Relaxed structures: amorphous SiO2/HfO2 with an oxide layer of 75% La and 25% Be

Each slab has the added oxide between SiO2 below and HfO2 above. Learned potentials melted, quenched and relaxed it. DFT then relaxed only its middle, for up to 12 steps.

A slab (Be2Hf24La6O107Si24), relaxed in r2SCAN:
163
Lattice="10.5 0 0 0 10.5 0 0 0 29" pbc="T T F"
O 5.676 0.878 5.167
O 5.989 3.707 5.299
O 4.788 8.552 5.383
O 7.83 5.786 5.575
O 5.156 6.067 5.93
Si 5.959 2.256 6.049
O -0.001 6.681 6.022
Si 5.198 10.013 5.986
Si 6.423 5.077 6.075
O 2.629 6.923 6.062
Si 4.192 7.309 6.289
O 2.158 2.069 6.444
O 1.403 4.589 6.439
Si 8.938 6.659 6.429
O 8.448 8.192 6.423
O 8.978 0.225 6.657
O 7.445 2.252 6.673
O 3.774 10.405 6.655
Si 1.363 6.176 6.762
O 10.113 2.678 6.965
O 6.44 9.789 7.007
O 4.737 2.256 7.149
Si 1.163 3.161 7.125
Si 3.377 1.341 7.239
Si 8.029 9.513 7.215
Si 8.837 1.728 7.27
O 6.666 4.734 7.669
O 8.926 6.031 7.94
O 4.245 7.67 7.887
O 1.363 6.406 8.39
O 6.693 7.176 8.51
Si 7.486 5.762 8.624
O 2.813 1.052 8.737
O 1.645 3.34 8.681
O 8.263 9.516 8.826
O 8.643 1.626 8.877
O 1.949 8.919 8.933
Si 5.213 7.354 9.127
O 0.233 0.199 9.436
Si 9.123 0.217 9.512
Si 1.855 10.452 9.477
Si 1.538 7.476 9.585
O 4.904 5.998 9.971
O 7.53 5.127 10.075
O 5.192 8.631 10.171
Si 1.55 3.662 10.269
O 0.346 4.63 10.647
O 2.703 6.978 10.587
O 0.282 7.66 10.617
O 2.994 4.328 10.753
O 1.41 2.241 10.992
Si 3.666 5.751 10.994
O 8.704 0.352 11.073
O 7.425 2.666 11.054
O 2.241 10.356 11.054
O 6.063 0.366 11.415
Si 7.476 4.263 11.437
Si 5.599 9.284 11.613
Si 7.409 1.2 11.683
Be 10.213 4.675 12.024
O 6.066 4.398 12.263
O 8.689 4.741 12.323
Si 0.373 7.619 12.256
O 6.687 8.514 12.445
La 0.172 1.276 12.457
Si 2.667 9.759 12.467
O 4.094 5.979 12.602
O 4.226 9.391 12.561
O 1.844 8.348 12.656
O 9.768 8.546 12.915
O 0.536 6.145 12.958
O 0.228 3.473 13.149
O 7.956 1.344 13.201
Si 5.358 5.257 13.424
O 2.121 0.186 13.673
O 6.39 6.222 14.186
La 7.964 8.017 14.238
Hf 0.365 4.694 14.62
O 4.809 4.373 14.701
La 2.696 7.403 14.69
Si 8.252 1.136 14.813
O 9.852 0.935 14.895
O 9.229 5.58 15.101
O 2.251 5.258 15.195
O 7.355 10.349 15.271
O 7.588 2.414 15.581
O 3.439 2.058 15.742
La 1.457 0.796 15.954
La 7.372 4.868 16.025
O 0.866 8.288 15.983
O 0.714 3.243 16.094
Hf 3.462 3.936 16.186
La 5.614 1.167 16.303
O 4.072 8.057 16.271
O 7.574 7.239 16.621
O 5.186 3.693 17.413
O 9.216 4.584 17.83
O 4.271 0.186 17.929
O 2.381 4.535 17.897
Hf 0.554 8.434 17.866
O 9.312 9.671 17.875
O 2.085 9.777 17.885
Hf 0.455 3.478 18.092
Hf 3.888 8.482 18.127
Hf 7.784 8.194 18.24
O 1.742 1.89 18.263
O 5.932 8.947 18.3
O 6.645 1.569 18.586
O 2.088 7.316 18.59
O 9.639 7.238 18.811
O 9.73 2.127 18.942
Hf 5.63 3.216 19.315
Hf 2.62 0.606 19.423
O 4.445 6.806 19.392
Hf 5.704 0.089 19.53
Hf 9.362 0.364 19.524
Hf 8.963 5.503 19.53
Hf 2.644 5.648 19.517
O 7.211 6.727 19.574
O 4.333 1.731 19.897
O 0.546 4.697 19.895
O 7.358 4.162 20.021
O 7.618 9.8 20.031
O 0.595 9.968 19.976
O 4.118 4.36 20.087
O 3.941 9.536 20.093
Be 5.775 6.479 20.153
O 2.288 0.426 21.661
O 5.788 0.43 21.662
O 9.281 0.431 21.663
O 2.289 5.676 21.661
O 5.787 5.679 21.66
O 9.28 5.68 21.661
O 2.293 3.15 21.853
O 5.793 3.153 21.858
O 9.292 3.154 21.858
O 2.294 8.401 21.854
O 5.794 8.403 21.859
O 9.291 8.405 21.858
Hf 0.543 4.267 22.145
Hf 4.043 4.268 22.145
Hf 7.541 4.27 22.148
Hf 0.543 9.517 22.145
Hf 4.044 9.517 22.146
Hf 7.542 9.52 22.15
Hf 2.293 1.681 23.245
Hf 5.793 1.682 23.248
Hf 9.292 1.684 23.247
Hf 2.293 6.93 23.243
Hf 5.793 6.93 23.247
Hf 9.292 6.933 23.246
O 0.539 0.388 23.615
O 4.043 0.387 23.618
O 7.538 0.391 23.622
O 0.539 5.638 23.613
O 4.042 5.636 23.616
O 7.538 5.64 23.62
O 0.545 2.829 23.671
O 4.041 2.829 23.672
O 7.544 2.832 23.674
O 0.545 8.078 23.671
O 4.042 8.078 23.672
O 7.544 8.081 23.674

A slab (Be2Hf24La6O107Si24), relaxed in r2SCAN:
163
Lattice="10.5 0 0 0 10.5 0 0 0 29" pbc="T T F"
O 1.223 1.496 5.324
O 0.797 4.043 5.317
O 8.543 4.627 5.293
O 10.306 6.548 5.315
O 3.434 2.932 5.609
O 5.775 4.204 5.554
O 0.224 9.252 5.653
Si 10.056 5 5.798
Si 1.808 2.898 5.933
Si 1.114 0.074 6.106
Si 7.151 4.893 6.117
O 6.842 6.506 6.149
O 2.092 7.518 6.146
Si 0.482 7.724 6.197
O 2.669 10.062 6.159
Si 4.738 3.371 6.511
O 4.549 8.046 6.455
Si 3.081 8.616 6.793
Si 5.918 7.465 7.086
O 5.706 2.26 7.282
O 10.038 4.964 7.429
O 0.391 0.531 7.474
O 1.788 3.089 7.571
O 7.397 4.171 7.564
O 6.677 8.809 7.568
O 8.363 1.619 7.659
O 4.088 4.281 7.708
O 0.072 7.45 7.773
Si 7.131 2.637 8.049
Si 9.507 0.617 8.281
Si 2.647 4.184 8.443
O 1.87 5.605 8.433
O 5.611 6.534 8.379
O 2.691 8.867 8.359
O 8.942 9.605 8.386
Si 0.286 5.98 8.454
Si 7.537 9.067 8.914
O 6.811 2.783 9.591
O 7.713 7.563 9.595
Si 2.023 9.059 9.815
O 9.772 1.035 9.868
O 2.897 3.575 9.915
Si 6.274 6.824 9.867
O 10.26 5.742 9.963
O 6.908 10.09 9.951
O 0.404 9.191 10.093
O 2.401 0.065 10.299
O 6.422 5.413 10.608
O 2.361 7.744 10.657
O 4.804 0.302 10.888
Si 6.65 3.767 10.865
O 5.572 8.033 10.881
Si 10.02 10.314 10.952
Si 5.948 9.73 11.2
Si 3.593 3.399 11.368
O 5.218 3.323 11.491
O 8.879 9.363 11.517
Si 3.339 0.383 11.579
La 9.942 7.332 11.63
O 7.993 3.514 11.662
O 3.079 1.959 12.01
La 10.102 3.793 12.02
O 0.245 0.427 12.272
O 3.126 4.582 12.325
La 3.513 7.439 12.521
O 3.268 9.694 12.64
O 6.34 9.956 12.743
O 9.333 5.61 13.092
O 1.21 6.968 13.168
Si 0.216 0.655 13.906
O 0.163 2.302 13.88
Si 6.154 0.261 14.201
O 6.936 1.721 14.181
O 7.329 4.414 14.235
O 4.606 0.81 14.439
Be 8.596 5.269 14.444
La 3.736 3.646 14.537
O 1.199 4.511 14.466
Si 1.517 6.099 14.486
O 3.207 6.153 14.531
O 1.515 0.008 14.581
O 9.48 0.168 14.849
Be 0.602 3.204 15.037
Si 7.036 3.095 15.069
O 6.569 9.738 15.334
Hf 3.191 0.162 15.649
O 2.593 2.213 15.911
O 5.664 3.369 15.931
O 9.19 5.532 15.867
O 1.209 6.908 15.859
O 3.776 8.694 15.884
O 8.207 2.877 16.168
O 0.186 2.901 16.476
Hf 3.237 6.895 16.567
La 9.701 8.176 16.64
Hf 9.287 1.169 16.658
O 3.308 4.72 16.669
O 0.239 0.012 17.424
Hf 9.224 4.284 17.445
O 3.949 0.303 17.54
La 5.925 9.18 17.531
O 7.784 0.245 17.593
Hf 2.052 3.396 17.555
O 4.952 6.379 17.569
Hf 5.475 4.145 17.869
O 7.383 5.01 17.893
O 7.794 7.737 17.851
O 0.636 4.877 17.966
O 2.599 7.342 18.401
O 3.922 3.02 18.526
O 9.307 2.229 18.558
O 0.002 7.89 18.594
O 6.482 2.704 18.767
O 1.749 2.113 19.042
Hf 0.509 0.584 19.326
Hf 3.832 1.153 19.326
Hf 7.362 6.475 19.31
Hf 7.579 1.234 19.376
Hf 0.705 6.299 19.402
Hf 4.155 6.67 19.522
O 5.758 7.835 19.645
O 5.717 0.21 19.729
O 9.256 5.5 19.726
O 5.634 5.196 19.808
O 2.314 10.313 19.9
O 2.442 5.33 19.952
O 9.207 10.458 19.97
O 0.512 1.172 21.527
O 4.018 1.169 21.521
O 7.523 1.169 21.522
O 0.521 6.424 21.535
O 4.027 6.423 21.527
O 7.522 6.422 21.53
O 0.519 3.898 21.725
O 4.022 3.895 21.712
O 7.521 3.894 21.721
O 0.517 9.144 21.727
O 4.018 9.143 21.721
O 7.521 9.141 21.723
Hf 2.272 5.014 22.011
Hf 5.772 5.012 22.009
Hf 9.269 5.013 22.017
Hf 2.268 10.261 22.01
Hf 5.77 10.257 22.004
Hf 9.268 10.261 22.011
Hf 0.518 2.425 23.111
Hf 4.02 2.426 23.103
Hf 7.519 2.421 23.108
Hf 0.519 7.677 23.121
Hf 4.021 7.674 23.114
Hf 7.519 7.674 23.117
O 2.268 1.133 23.478
O 5.771 1.129 23.473
O 9.265 1.13 23.484
O 2.273 3.574 23.533
O 5.767 3.571 23.534
O 9.267 3.573 23.541
O 2.278 6.382 23.486
O 5.771 6.379 23.487
O 9.269 6.381 23.493
O 2.269 8.825 23.541
O 5.769 8.823 23.537
O 9.267 8.825 23.545

A slab (Be2Hf24La6O107Si24), relaxed in r2SCAN:
163
Lattice="10.5 0 0 0 10.5 0 0 0 29" pbc="T T F"
O 4.267 8.167 5.222
O 5.078 5.465 5.275
O 4.216 2.88 5.35
O 3.462 0.288 5.465
O 1.594 2.156 5.744
O 9.48 2.924 5.662
O 6.843 3.628 5.714
Si 5.203 6.975 5.901
O 1.657 8.867 5.861
Si 3.172 1.799 6.021
Si 5.261 3.991 5.975
O 6.788 7.422 6.003
Si 3.259 9.254 5.972
O 10.28 0.239 6.097
O 8.656 5.58 6.185
O 9.494 8.159 6.233
Si 0.085 1.847 6.293
Si 8.335 3.964 6.289
Si 0.212 9.227 6.584
Si 8.275 7.118 6.665
O 4.516 6.729 7.341
O 3.715 9.208 7.543
O 3.427 1.845 7.632
O 4.916 3.97 7.588
O 0.013 2.103 7.895
O 8.313 3.641 7.869
O 0.502 9.185 8.203
O 8.092 7.309 8.285
Si 3.869 7.798 8.34
Si 4.4 2.756 8.561
Si 9.313 2.744 8.763
O 2.362 7.375 8.768
O 5.733 1.923 8.956
O 8.35 1.529 9.344
Si 1.363 8.553 9.448
O 4.889 8.168 9.52
O 6.454 5.501 9.618
Si 7.583 6.581 9.678
O 3.776 3.417 9.856
Si 6.853 1.389 9.957
O 10.014 3.472 10.024
Be 10.225 6.46 10.235
O 0.45 7.662 10.43
O 2.048 9.687 10.388
O 6.449 10.311 10.359
O 8.887 6.015 10.498
Si 5.859 8.814 10.593
O 7.158 7.833 10.722
O 1.177 1.59 10.945
La 5.307 4.338 11.222
O 6.7 2.192 11.342
Si 0.241 2.823 11.319
Si 2.203 0.42 11.502
O 3.726 0.925 11.566
O 1.024 4.08 12.014
O 5.021 8.86 12.008
O 4.484 6.223 12.158
O 9.601 2.359 12.418
La 5.564 0.751 12.775
O 7.408 4.999 12.885
O 1.745 0.104 13.045
La 8.543 7.125 12.968
Si 4.764 7.515 13.004
O 8.482 9.454 13.43
Si 1.586 4.221 13.533
O 3.11 3.781 13.717
O 6.205 7.549 13.764
O 5.744 3.07 13.907
O 1.464 5.783 13.941
Si 9.631 2.496 14.015
O 3.5 7.74 14.048
Si 7.013 4.109 14.144
O 0.577 3.185 14.418
O 8.362 3.283 14.667
O 4.47 0.499 14.83
O 9.589 1.051 14.813
Si 8.592 10.179 14.834
Si 2.371 6.828 14.861
O 7.053 0.233 15.205
La 2.072 0.51 15.191
O 9.004 6.806 15.208
Hf 4.331 3.96 15.326
O 6.259 4.96 15.318
O 1.252 7.848 15.425
O 3.348 5.799 15.807
Be 10.184 7.682 15.91
Si 5.579 0.205 15.977
La 6.599 7.199 15.978
O 9.201 9.222 15.998
O 3.283 2.458 16.075
O 5.188 9.223 16.472
O 5.513 1.143 17.3
O 4.956 4.061 17.5
O 0.157 0.3 17.632
La 9.168 2.32 17.604
O 10.337 7.479 17.665
O 2.891 0.335 17.788
O 7.748 4.323 17.831
O 10.4 4.297 17.76
O 7.912 0.327 17.905
O 5.141 7.256 17.915
O 2.625 7.467 17.94
O 7.838 7.536 17.955
Hf 3.815 2.311 18.088
O 2.567 4.006 18.1
Hf 3.779 5.69 18.249
Hf 3.903 9.032 18.153
Hf 9.221 9.301 18.168
Hf 9.156 5.797 18.263
Hf 1.312 0.484 19.328
Hf 6.601 0.616 19.383
O 0.156 2.215 19.424
Hf 1.107 4.002 19.43
Hf 6.482 3.999 19.363
Hf 1.215 7.513 19.422
O 5.39 9.371 19.417
O 5.318 2.284 19.502
Hf 6.493 7.492 19.483
O 5.282 5.616 19.674
O 0.026 5.837 19.747
O 0.11 9.241 19.652
O 2.641 2.119 19.811
O 7.829 2.292 19.795
O 2.646 9.217 19.845
O 2.566 5.811 19.889
O 7.846 5.808 19.892
O 7.881 9.223 19.882
O 1.461 0.505 21.523
O 6.71 0.502 21.524
O 1.461 4.003 21.525
O 6.708 4.004 21.525
O 1.46 7.504 21.522
O 6.711 7.5 21.523
O 3.988 0.504 21.724
O 9.241 0.501 21.723
O 3.988 4.006 21.723
O 9.238 3.998 21.724
O 3.989 7.504 21.721
O 9.239 7.501 21.721
Hf 8.127 2.249 22.009
Hf 2.878 2.255 22.008
Hf 2.877 5.755 22.008
Hf 8.128 5.75 22.008
Hf 2.878 9.253 22.008
Hf 8.129 9.252 22.008
Hf 0.217 0.499 23.111
Hf 5.463 0.502 23.11
Hf 0.214 3.998 23.111
Hf 5.463 4.004 23.111
Hf 0.213 7.5 23.109
Hf 5.466 7.502 23.11
O 9.571 2.249 23.536
O 1.512 2.251 23.481
O 4.318 2.256 23.536
O 6.758 2.251 23.48
O 9.571 5.75 23.533
O 1.512 5.754 23.482
O 4.321 5.756 23.535
O 6.762 5.755 23.482
O 9.571 9.25 23.535
O 1.512 9.251 23.481
O 4.32 9.252 23.535
O 6.761 9.255 23.48

A slab (Be2Hf24La6O107Si24), relaxed in r2SCAN:
163
Lattice="10.5 0 0 0 10.5 0 0 0 29" pbc="T T F"
O 6.141 0.869 5.202
O 4.824 8.987 5.323
O 6.362 3.542 5.429
O 5.346 5.989 5.381
O 8.602 1.873 5.489
O 3.577 0.885 5.823
Si 7.016 2.098 5.829
Si 4.957 0.007 5.931
O 0.947 1.643 5.963
O 10.083 3.88 5.952
O 9.335 6.486 6.013
Si 5.143 7.518 5.991
O 1.465 5.712 6.057
Si 9.977 2.309 6.298
Si 5.979 4.816 6.359
Si 10.425 5.354 6.509
O 6.708 7.78 6.471
Si 2.174 0.802 6.643
O 1.809 9.721 6.615
Si 7.979 6.825 6.889
O 3.753 7.246 6.854
O 7.331 5.355 7.078
Si 2.366 6.455 7.208
O 6.782 2.084 7.442
O 5.356 10.391 7.528
O 5.014 4.557 7.639
O 9.706 1.882 7.845
O 1.222 7.476 7.753
Si 1.21 9.049 7.963
O 10.347 5.186 8.124
O 2.41 1.189 8.239
O 8.545 7.534 8.209
O 10.334 9.829 8.238
Si 6.513 0.741 8.299
O 2.702 5.34 8.335
O 7.905 10.429 8.318
Si 9.359 0.531 8.679
Si 4.13 4.897 8.956
O 2.123 9.344 9.278
O 4.595 6.435 9.441
Si 2.456 0.384 9.644
O 8.723 4.001 9.729
Si 9.979 4.979 9.663
Si 8.439 7.443 9.85
O 6.16 0.957 9.862
O 4.382 3.929 10.185
O 7.02 6.603 10.177
O 9.4 0.95 10.258
La 6.758 3.423 10.266
O 9.647 6.441 10.28
O 3.82 0.404 10.438
Si 5.509 7.175 10.525
O 5.473 8.841 10.468
O 1.436 1.134 10.601
O 0.676 4.332 10.57
O 8.364 8.677 10.822
Si 5.27 10.405 10.842
Si 0.061 1.023 11.407
O 5.226 6.732 12.034
Si 0.436 3.968 12.134
O 5.573 0.404 12.329
O 0.023 2.376 12.326
O 7.128 3.533 12.405
O 0.101 10.25 12.369
O 9.626 4.795 12.684
O 1.683 4.449 13.036
La 4.214 4.857 13.044
La 7.529 7.737 12.964
Si 8.194 4.309 13.38
O 9.863 7.808 13.365
Si 10.43 9.282 13.681
O 7.381 5.627 13.812
Si 5.244 0.048 13.931
O 6.2 9.258 14.182
O 3.697 10.367 14.177
O 1.38 8.933 14.328
La 0.945 6.351 14.541
O 3.24 6.359 14.473
O 8.659 3.352 14.594
O 9.4 10.147 14.619
Be 2.397 10.005 14.882
O 6.041 1.05 14.964
O 4.636 4.109 15.164
O 7.921 8.073 15.524
La 10.31 1.774 15.556
Hf 7.496 10.132 15.716
O 1.751 0.322 16.024
La 6.776 3.248 16.073
Hf 3.896 5.655 16.248
O 5.774 6.392 16.154
O 8.361 1.314 16.347
O 8.411 5.622 16.319
Si 7.304 6.84 16.333
O 1.806 5.164 16.399
O 6.721 9.711 17.511
O 3.148 7.003 17.79
O 0.394 1.626 17.851
O 6.31 1.947 17.897
O 3.677 9.599 17.923
Hf 2.038 0.402 18.01
O 3.607 1.674 18.036
O 7.402 7.151 17.961
O 0.087 6.91 18.063
O 3.882 4.667 18.242
Hf 8.888 5.636 18.292
Hf 5.243 0.267 18.382
O 7.521 4.217 18.438
O 10.359 4.309 18.449
Hf 1.698 5.519 18.409
O 1.567 9.302 19.236
Be 4.937 5.274 19.307
Hf 3.536 8.116 19.396
O 8.86 9.274 19.539
Hf 0.201 2.638 19.552
Hf 6.958 2.752 19.607
Hf 3.631 2.952 19.607
Hf 0 8.168 19.647
Hf 7.155 8.305 19.565
O 1.895 3.973 19.742
O 5.378 9.254 19.778
O 5.135 6.686 19.891
O 1.872 1.449 20.021
O 8.819 1.938 20.016
O 5.279 1.432 20.11
O 5.355 4.009 20.055
O 8.778 6.691 20.076
O 1.843 6.817 20.065
O 0.063 2.676 21.711
O 3.557 2.678 21.709
O 7.065 2.675 21.708
O 0.062 7.925 21.706
O 3.557 7.927 21.706
O 7.064 7.926 21.704
O 0.066 0.149 21.901
O 3.565 0.152 21.9
O 7.066 0.15 21.902
O 0.067 5.397 21.902
O 3.564 5.401 21.901
O 7.067 5.399 21.896
Hf 1.815 1.27 22.194
Hf 5.316 1.267 22.192
Hf 8.817 1.267 22.194
Hf 1.815 6.518 22.192
Hf 5.317 6.517 22.187
Hf 8.817 6.516 22.189
Hf 0.066 3.932 23.295
Hf 3.565 3.935 23.292
Hf 7.067 3.933 23.289
Hf 0.065 9.18 23.291
Hf 3.564 9.184 23.29
Hf 7.066 9.18 23.289
O 1.814 2.642 23.666
O 5.314 2.643 23.66
O 8.816 2.64 23.664
O 1.818 5.084 23.722
O 5.318 5.083 23.716
O 8.814 5.082 23.718
O 1.813 7.892 23.662
O 5.315 7.891 23.655
O 8.815 7.888 23.658
O 1.816 10.333 23.72
O 5.315 10.331 23.719
O 8.816 10.33 23.721

A slab (Be2Hf24La6O107Si24), relaxed in r2SCAN:
163
Lattice="10.5 0 0 0 10.5 0 0 0 29" pbc="T T F"
O 1.266 4.502 5.241
O 0.423 7.21 5.349
O 9.204 5.132 5.418
O 2.024 1.841 5.566
O 6.231 4.824 5.606
O 1.295 9.807 5.634
O 7.524 7.031 5.675
Si 0.225 5.643 5.806
O 9.134 9.117 5.789
O 6.347 9.361 5.756
O 3.734 3.728 5.95
Si 7.704 5.474 6.012
Si 2.143 3.384 6.07
Si 0.193 8.676 6.074
Si 7.675 8.526 6.236
O 3.873 10.435 6.158
Si 2.305 0.413 6.3
Si 4.957 4.532 6.634
Si 5.14 9.681 6.831
O 4.251 5.845 7.273
O 0.579 5.734 7.399
O 1.551 3.405 7.612
O 7.866 5.01 7.561
O 4.654 8.32 7.57
O 0.396 8.59 7.666
O 2.048 0.667 7.883
O 5.615 3.677 7.851
O 7.579 8.41 7.862
O 5.914 10.472 8.033
O 7.849 2.363 8.3
Si 7.139 3.821 8.38
Si 4.088 7.032 8.36
Si 1.022 4.642 8.524
O 10.202 1.144 8.558
O 2.556 7.418 8.71
Si 7.001 9.549 8.856
Si 9.379 2.441 9.039
O 10.091 3.886 9.005
Si 1.189 8.236 9.014
Si 1.151 0.689 9.208
O 1.983 4.949 9.74
O 8.003 10.469 9.713
O 4.785 6.6 9.751
O 1.283 9.644 9.81
O 7.186 4.408 9.881
O 0.318 7.162 9.869
O 6.201 8.766 10.094
O 1.465 1.642 10.437
O 9.069 2.193 10.646
Si 5.589 7.5 10.897
Si 8.048 0.971 10.979
Si 7.628 5.176 11.233
O 9.174 5.64 11.348
O 6.615 1.614 11.354
O 6.744 6.513 11.436
Si 10.306 6.837 11.378
La 3.006 5.455 11.634
O 9.64 8.265 11.771
O 4.587 3.501 11.886
O 4.483 7.721 12.057
O 8.851 0.26 12.201
Si 6.056 2.905 12.216
O 7.213 4.043 12.331
O 1.005 6.414 12.367
La 0.706 1.797 12.551
Si 9.31 9.338 12.902
O 2.837 1.201 13.22
O 1.961 3.821 13.363
O 5.724 2.238 13.679
La 3.601 9.482 13.747
O 0.192 9.824 13.682
O 8.176 8.807 13.834
Hf 3.688 2.894 13.882
O 9.811 2.805 14.377
O 4.553 4.944 14.379
Be 6.246 1.042 14.504
Be 4.816 6.508 14.538
O 5.561 10.198 14.623
O 7.622 3.973 15.044
O 6.258 6.736 15.063
O 7.572 1.278 15.239
La 0.535 4.683 15.193
O 3.82 7.475 15.214
Si 8.474 2.635 15.283
Si 0.562 9.702 15.345
O 2.139 9.522 15.471
O 3.655 2.323 15.732
La 7.194 8.922 15.732
Hf 6.09 4.884 15.851
O 10.278 8.386 15.924
O 0.058 0.584 15.988
O 1.194 3.348 16.809
O 8.83 2.725 16.916
O 9.702 5.429 17.121
O 5.776 3.123 17.203
O 4.466 5.385 17.194
O 1.804 6.5 17.214
Hf 3.699 7.21 17.185
O 6.976 5.725 17.529
O 5.521 0.487 17.599
Hf 0.14 1.788 17.616
Hf 3.956 1.846 17.583
Hf 10.452 7.221 17.598
O 8.574 0.255 17.678
O 2.063 1.014 17.825
O 5.689 7.969 17.772
O 8.45 7.864 17.875
Hf 7.194 1.811 17.978
Si 7.031 7.227 18.482
O 3.408 8.807 18.526
La 1.895 4.62 18.871
O 0.3 8.779 18.869
O 3.883 3.276 18.973
Hf 5.395 4.648 18.982
Hf 8.924 4.675 18.957
O 10.298 3.311 19.072
O 7.27 3.44 19.213
Hf 8.878 9.641 19.229
Hf 5.318 9.703 19.192
Hf 1.925 10.054 19.191
O 0.079 0.671 19.521
O 3.857 6.002 19.549
O 10.417 6.097 19.511
O 3.759 0.577 19.645
O 7.055 8.608 19.597
O 7.05 0.665 19.659
O 7.102 6.103 19.702
O 1.887 4.819 21.257
O 5.391 4.81 21.26
O 8.887 4.814 21.257
O 1.882 10.065 21.257
O 5.389 10.061 21.262
O 8.879 10.064 21.26
O 1.886 7.341 21.443
O 8.883 7.338 21.447
O 1.888 2.089 21.459
O 5.388 2.086 21.465
O 8.886 2.089 21.461
O 5.385 7.335 21.45
Hf 0.135 0.975 21.746
Hf 0.134 6.224 21.735
Hf 3.633 6.222 21.741
Hf 7.135 6.219 21.741
Hf 3.636 0.975 21.753
Hf 7.137 0.972 21.754
Hf 1.888 3.561 22.843
Hf 5.389 3.557 22.847
Hf 8.889 3.56 22.845
Hf 1.884 8.805 22.836
Hf 5.386 8.802 22.841
Hf 8.884 8.803 22.839
O 0.137 4.849 23.208
O 3.635 4.848 23.212
O 7.14 4.847 23.215
O 0.131 10.094 23.211
O 3.63 10.093 23.215
O 7.133 10.091 23.22
O 0.139 2.409 23.274
O 3.637 2.409 23.279
O 7.139 2.406 23.282
O 0.136 7.653 23.263
O 3.632 7.653 23.267
O 7.134 7.651 23.267

A slab (Be2Hf24La6O107Si24), relaxed in r2SCAN:
163
Lattice="10.5 0 0 0 10.5 0 0 0 29" pbc="T T F"
O 4.432 2.27 5.12
O 1.666 3.479 5.237
O 6.175 0.134 5.405
O 7.003 2.709 5.538
O 9.395 3.806 5.464
Si 5.783 1.675 5.847
O 8.606 9.774 5.789
Si 3.135 2.977 5.853
O 7.207 5.324 6.08
O 6.801 7.912 6.062
O 0.163 8.031 6.112
Si 0.353 3.848 6.188
Si 7.929 3.869 6.191
Si 7.053 9.508 6.232
O 0.58 0.2 6.346
O 3.737 4.37 6.418
Si 10.016 9.482 6.529
O 2.503 6.864 6.565
O 0.433 5.36 6.805
O 2.725 1.775 6.859
Si 6.63 6.561 6.967
Si 0.928 6.899 7.018
Si 3.577 5.791 7.164
Si 1.262 1.297 7.348
O 0.365 2.667 7.335
O 5.041 6.431 7.256
O 5.627 1.62 7.482
O 8.175 3.65 7.777
O 6.676 9.743 7.804
O 9.646 9.429 8.097
O 7.392 6.573 8.412
Si 6.426 0.661 8.539
O 2.892 5.455 8.595
O 0.65 7.372 8.573
O 1.536 0.612 8.777
O 7.923 1.244 8.802
Si 7.877 2.856 9.211
Si 10.241 8.518 9.284
O 5.448 0.451 9.838
O 6.282 2.88 9.83
Si 7.951 6.828 9.933
O 8.879 8.16 10.05
La 3.517 9.078 10.092
Si 3.032 5.609 10.225
O 0.882 9.211 10.241
Si 0.902 0.373 10.267
O 8.845 3.252 10.357
O 9.999 0.837 10.633
O 8.977 5.763 10.593
O 4.583 5.571 10.671
O 2.191 4.364 10.819
O 2.53 7.044 10.821
Si 5.761 1.756 10.938
O 6.657 7.01 10.858
O 2.214 0.679 11.187
O 4.318 2.076 11.65
Si 5.683 6.055 11.767
O 6.839 1.31 11.98
O 4.271 9.396 11.972
Si 9.692 5.764 12.059
La 8.988 2.037 12.318
O 6.363 4.641 12.251
O 0.196 7.001 12.285
Si 2.981 1.539 12.369
Si 1.717 4.326 12.384
O 0.06 4.382 12.368
Be 1.845 7.031 12.447
O 2.112 2.812 12.925
O 2.302 5.606 13.138
O 5.333 6.894 13.076
O 8.495 5.851 13.181
O 2.134 8.466 13.224
Si 3.499 9.345 13.424
O 3.087 0.486 13.625
Si 7.315 4.693 13.557
O 10.45 0.711 13.657
La 10.152 9.002 13.773
Be 5.813 8.19 13.863
O 8.261 3.483 13.98
O 7.315 8.642 14.126
O 4.533 8.84 14.521
O 6.631 5.073 14.952
La 1.065 1.395 15.553
O 9.233 7.545 15.578
Si 7.729 8.267 15.653
La 9.082 5.064 15.79
La 4.582 5.692 15.835
O 0.207 9.699 15.876
O 10.217 3.142 16.247
O 3.276 3.821 16.197
O 6.536 7.359 16.278
O 7.869 9.432 16.792
Hf 10.278 8.669 17.572
O 5.181 4.588 17.874
O 8.368 4.581 17.894
O 1.675 9.828 17.948
O 1.465 1.979 17.962
O 4.621 7.124 17.958
O 1.339 7.318 17.95
O 4.808 9.647 18.041
O 4.973 2.071 18.126
Hf 3.176 3.364 18.111
O 1.31 4.523 18.05
Hf 6.513 8.41 18.139
O 8.363 2.051 18.164
O 8.582 7.428 18.184
Hf 10.22 3.24 18.349
Hf 6.685 3.285 18.518
Hf 3.122 8.55 18.519
O 9.942 10.001 19.058
O 6.83 10.004 19.435
Hf 1.496 0.632 19.528
Hf 4.917 0.614 19.525
Hf 1.322 5.916 19.542
Hf 8.429 0.681 19.609
O 3.22 4.744 19.621
Hf 4.925 5.836 19.562
Hf 8.495 5.994 19.58
O 10.074 4.685 19.797
O 3.131 1.946 19.946
O 6.705 4.712 19.901
O 6.567 7.265 19.895
O 10.26 1.914 20.012
O 3.185 9.944 19.971
O 6.632 1.968 20.085
O 3.103 7.223 20.056
O 10.219 7.173 20.109
O 1.417 0.809 21.691
O 4.918 0.812 21.691
O 8.425 0.808 21.692
O 1.416 6.058 21.692
O 4.915 6.061 21.69
O 8.425 6.06 21.692
O 1.417 3.337 21.887
O 4.913 3.34 21.884
O 8.414 3.337 21.889
O 1.413 8.587 21.891
O 4.913 8.588 21.887
O 8.41 8.586 21.89
Hf 3.164 2.225 22.174
Hf 6.663 2.227 22.176
Hf 10.165 2.224 22.175
Hf 3.162 7.476 22.176
Hf 6.661 7.475 22.178
Hf 10.162 7.474 22.178
Hf 1.416 4.81 23.276
Hf 4.914 4.811 23.275
Hf 8.417 4.81 23.276
Hf 1.414 10.061 23.277
Hf 4.914 10.062 23.276
Hf 8.414 10.06 23.276
O 3.163 0.856 23.647
O 6.666 0.855 23.646
O 10.166 0.854 23.649
O 3.164 6.106 23.649
O 6.665 6.104 23.646
O 3.166 3.665 23.701
O 6.662 3.665 23.7
O 10.166 3.664 23.699
O 10.166 6.105 23.651
O 3.164 8.916 23.702
O 6.66 8.914 23.704
O 10.161 8.914 23.701
